Relaxed surfaces of MgGaTlF6 (Imma)

Miller indices refer to the conventional cell with roughly a = 7.0 Å, b = 7.2 Å, c = 10.1 Å. A slab's termination, or an adsorbate's site, needn't be the most stable one. Unless it was free, the lattice is the bulk crystal's, which may come from another functional.

A (101) slab (24 F, 4 Ga, 4 Mg and 4 Tl atoms), relaxed in r2SCAN with the first 14 atoms held:
36
Lattice="7.143 0 0 -3.5715 6.2455 0 0 0 24.7936" pbc="T T F"
Ga -1.786 5.219 10.598
Tl 5.357 0.743 11.559
F -0.436 4.437 11.629
F 4.008 4.437 11.629
F 1.786 0.551 11.696
F 0.436 2.299 13.148
F 3.135 2.299 13.148
F 1.786 4.823 13.098
Ga 1.786 1.069 13.547
Mg 0 4.192 13.547
Mg 3.572 4.192 13.547
F -3.135 6.084 13.946
F -0.436 6.084 13.946
F -1.786 3.56 13.996
F 1.786 0.438 7.013
F -0.495 4.296 7.206
F 4.066 4.296 7.206
F 1.786 5.789 7.342
Mg -3.519 6.183 7.596
Mg -0.053 6.183 7.596
F -0.486 1.825 7.82
F 4.058 1.825 7.82
Ga -1.786 3.124 7.771
F -3.134 5.955 9.515
F -0.438 5.955 9.515
F -1.786 3.552 9.584
Tl 1.786 3.149 10.636
F 1.786 1.617 15.326
F 0.511 4.019 15.422
F 3.06 4.019 15.422
Tl 5.357 0.413 16.26
Ga 1.786 3.106 16.612
Tl -1.786 4.011 17.052
F 0.303 2.313 17.383
F 3.268 2.313 17.383
F 1.786 4.644 17.655

A (011) slab (48 F, 8 Ga, 8 Mg and 8 Tl atoms), relaxed in r2SCAN with the first 18 atoms held:
72
Lattice="7.1946 0 0 0.0828 12.5088 0 0 0 26.095" pbc="T T F"
F 7.181 2.549 11.937
F 1.416 5.006 11.937
F 3.626 8.803 11.937
F 5.055 11.26 11.937
F 5.75 5.026 12.031
F 2.194 11.28 12.031
Tl 3.304 2.263 12.539
Tl 6.943 8.518 12.539
Mg 7.185 4.191 13.048
Mg 3.629 10.446 13.048
Tl 3.87 6.12 13.556
Tl 0.314 12.374 13.556
F 1.425 3.357 14.064
F 5.063 9.611 14.064
F 5.758 3.377 14.158
F 7.188 5.834 14.158
F 2.203 9.631 14.158
F 3.632 12.088 14.158
Tl 3.884 3.653 7.606
Tl 0.999 7.78 7.917
F 1.569 11.388 8.116
Mg 0.173 0.126 8.162
F 6.942 1.935 8.167
F 5.122 5.455 8.225
F 2.118 5.389 8.309
F 3.458 7.933 8.345
F 5.778 11.833 8.292
F 4.889 9.735 9.727
F 1.33 3.359 9.823
F 0.094 5.887 9.843
F 1.054 0.747 9.935
F 5.691 3.424 9.854
F 2.101 9.442 9.931
F 3.613 12.124 9.858
Ga 7.04 2.245 10.092
Ga 1.808 5.224 10.126
Mg 5.417 5.363 10.111
Ga 3.628 8.342 10.108
Mg 1.876 11.321 10.101
Ga 5.329 11.52 10.11
F 7.125 11.02 10.393
F 5.755 0.866 10.473
F 3.55 4.638 10.471
F 2.331 6.993 10.585
F 5.043 7.214 10.56
F 5.77 7.423 15.535
F 1.288 7.644 15.51
F 4.976 1.262 15.622
F 0.069 9.999 15.624
F 3.689 3.618 15.702
Ga 5.485 3.117 15.985
Mg 1.742 3.316 15.994
Ga 7.185 6.296 15.987
Mg 5.397 9.274 15.984
Ga 1.81 9.413 15.969
Ga 3.774 12.392 16.003
F 2.482 1.382 16.16
F 7.2 2.514 16.238
F 1.518 5.195 16.164
F 5.122 11.213 16.241
F 3.525 8.75 16.252
F 2.288 11.279 16.272
F 5.925 4.903 16.368
F 0.161 6.704 17.75
F 5.036 2.804 17.803
F 1.501 9.248 17.786
F 3.789 0.193 17.928
Mg 3.363 2.002 17.933
F 5.691 9.182 17.87
F 2.05 3.249 17.979
Tl 2.619 6.857 18.178
Tl 6.929 10.984 18.489

A (101) slab (24 F, 4 Ga, 4 Mg and 4 Tl atoms), relaxed in r2SCAN with the first 15 atoms held:
36
Lattice="7.143 0 0 -3.5715 6.2455 0 0 0 26.2655" pbc="T T F"
F -1.786 3.64 11.039
F -3.135 6 11.106
F -0.436 6 11.106
Tl 1.786 3.449 11.175
Ga -1.786 5.219 12.137
Tl 5.357 0.743 13.098
F 1.786 0.551 13.234
F -0.436 4.437 13.167
F 4.008 4.437 13.167
F 1.786 4.823 14.637
F 0.436 2.299 14.687
F 3.135 2.299 14.687
Ga 1.786 1.069 15.086
Mg 0 4.192 15.086
Mg 3.572 4.192 15.086
F 5.357 2.575 7.453
Tl 1.786 3.24 7.665
F 1.786 0.671 8.553
F -0.424 4.49 8.805
F 3.995 4.49 8.805
F 1.786 5.927 8.938
Ga -1.786 3.177 9.159
Mg 0.061 0.119 9.278
Mg 3.511 0.119 9.278
F -0.334 1.998 9.591
F 3.906 1.998 9.591
F -3.152 6.085 15.309
F -0.42 6.085 15.309
F -1.786 3.585 15.397
F 1.786 1.484 16.938
F 0.509 3.937 16.964
F 3.062 3.937 16.964
Tl 5.357 2.216 17.922
Ga 1.786 3.036 18.015
F 0.445 2.69 19.163
F 3.127 2.69 19.163

A (301) slab (60 F, 10 Ga, 10 Mg and 10 Tl atoms), relaxed in r2SCAN with the first 35 atoms held:
90
Lattice="7.143 0 0 -3.5715 15.6952 0 0 0 25.8452" pbc="T T F"
Ga 5.357 2.06 10.813
Mg 0 9.907 10.813
Mg 3.572 9.907 10.813
F -1.786 9.154 10.992
F 4.008 0.949 11.475
F 6.707 0.949 11.475
Tl 5.357 6.569 11.604
F 1.786 6.798 11.55
F -0.436 11.511 11.894
F 4.008 11.511 11.894
Ga -1.786 12.801 11.987
F -3.135 14.091 12.08
F -0.436 14.091 12.08
F 5.357 3.11 12.424
Tl 1.786 3.339 12.369
F 0.436 8.959 12.499
F 3.135 8.959 12.499
F 1.786 0.754 12.982
Mg 0 0 13.16
Mg 3.572 0 13.16
Ga 1.786 7.848 13.16
F 1.786 14.941 13.339
F 0.436 6.736 13.822
F 3.135 6.736 13.822
F -1.786 12.585 13.897
Tl 1.786 12.356 13.951
F 4.008 1.604 14.241
F 6.707 1.604 14.241
Ga 5.357 2.894 14.334
F -0.436 4.184 14.427
F 4.008 4.184 14.427
Tl -1.786 9.127 14.716
F 1.786 8.898 14.771
F -3.135 14.746 14.846
F -0.436 14.746 14.846
F 4.049 0.234 6.782
F 6.665 0.234 6.782
Ga 5.357 1.363 7.318
F -0.52 2.737 7.352
F 4.092 2.737 7.352
F -0.476 12.941 7.666
F 4.047 12.941 7.666
F 1.786 6.947 7.791
Tl -1.786 15.628 7.924
F 1.786 3.947 8.232
F 5.357 5.072 8.198
Tl 5.357 7.805 8.154
Mg -0.056 4.2 8.536
Mg 3.627 4.2 8.536
Ga -1.786 12.04 8.538
F -0.519 10.78 9.072
F 4.091 10.78 9.072
Tl 1.786 12.963 9.092
F 5.357 1.035 9.173
Ga 1.786 6.97 9.588
F 0.34 5.728 9.715
F 3.231 5.728 9.715
F 0.418 8.281 9.772
F 3.154 8.281 9.772
F -1.786 13.067 10.087
F -0.45 3.206 10.162
F 4.022 3.206 10.162
F 1.786 10.628 10.634
Mg 0.036 5.751 15.475
Mg 3.536 5.751 15.475
F 5.357 6.519 15.476
Ga -1.786 13.644 15.534
F 1.786 5.009 15.767
F -0.353 12.478 16.091
F 3.924 12.478 16.091
Tl 1.786 15.431 16.189
F 5.357 2.586 16.254
F 0.446 7.353 16.579
F 3.125 7.353 16.579
F 0.318 9.93 16.644
F 3.253 9.93 16.644
Ga 1.786 8.671 16.704
Tl 1.786 2.721 17.125
F -1.786 14.387 17.19
F -0.539 4.902 17.278
F 4.11 4.902 17.278
Mg -0.002 11.492 17.65
Mg 3.573 11.492 17.65
Ga 5.357 3.593 17.825
Tl 5.357 7.286 18.06
F 1.786 11.956 18.153
F -1.786 11.291 18.322
F 1.786 8.839 18.503
F -0.43 2.77 18.673
F 4.002 2.77 18.673

A (211) slab (48 F, 8 Ga, 8 Mg and 8 Tl atoms), relaxed in r2SCAN with the first 28 atoms held:
72
Lattice="7.1946 0 0 3.536 11.8872 0 0 0 26.6486" pbc="T T F"
F 5.325 6.792 11.387
F 3.189 8.249 11.474
F 7.523 8.344 11.477
Tl 1.531 2.966 11.744
F 8.961 10.582 11.89
Ga 5.417 0.56 12.012
Ga 3.587 6.504 12.012
Mg 7.185 6.504 12.012
F 5.408 2.425 12.133
Tl 5.643 10.041 12.279
F 6.846 4.663 12.547
F 3.985 4.758 12.55
F 1.85 6.215 12.636
F 4.069 0.391 13.295
F 6.787 0.424 13.353
Mg 5.412 3.812 13.55
F 4.037 7.199 13.746
F 6.755 7.232 13.805
F 1.779 1.409 14.464
F 6.838 2.865 14.55
F 3.977 2.961 14.553
Tl 8.716 9.469 14.821
F 5.415 5.198 14.967
Mg 3.639 1.12 15.088
Ga 7.236 1.12 15.088
Ga 5.407 7.063 15.088
F 5.398 8.929 15.209
Tl 2.097 4.657 15.356
F 2.773 0.392 7.263
F 3.176 5.842 7.723
F 7.483 5.787 7.715
F 7.404 1.674 7.92
Mg 2.013 2.112 8.078
F 8.931 11.885 8.17
F 3.805 2.086 8.719
Tl 4.609 7.807 8.694
Ga 8.919 5.833 8.843
Ga 3.714 0.125 8.877
F 1.707 3.839 8.858
Mg 7.13 0.069 8.985
Tl 5.787 4.118 8.967
F 9.035 7.736 9.076
F 7.338 10.228 9.405
F 1.848 0.433 9.492
F 3.272 10.112 9.475
F 7.695 5.694 10.279
F 3.141 5.775 10.276
Mg 8.918 9.205 10.41
F 4.063 0.569 10.695
F 6.744 0.791 10.706
F 6.853 11.127 15.613
F 5.506 0.808 15.716
F 4.019 11.318 15.781
F 4.031 6.972 16.349
F 6.868 6.921 16.359
Mg 5.464 10.227 16.703
F 7.741 1.94 16.788
F 3.101 1.813 16.89
F 6.953 9.183 17.553
F 3.932 9.373 17.66
F 5.682 11.572 18.113
Ga 1.749 1.475 18.19
Ga 7.139 7.41 18.159
Mg 3.676 7.493 18.188
Tl 9.346 11.314 18.234
F 8.929 7.85 18.429
F 3.515 5.68 18.648
Tl 4.96 3.823 18.715
F 7.275 5.713 18.681
F 5.492 7.617 18.968
F 7.432 1.143 19.174
F 2.63 2.513 19.333
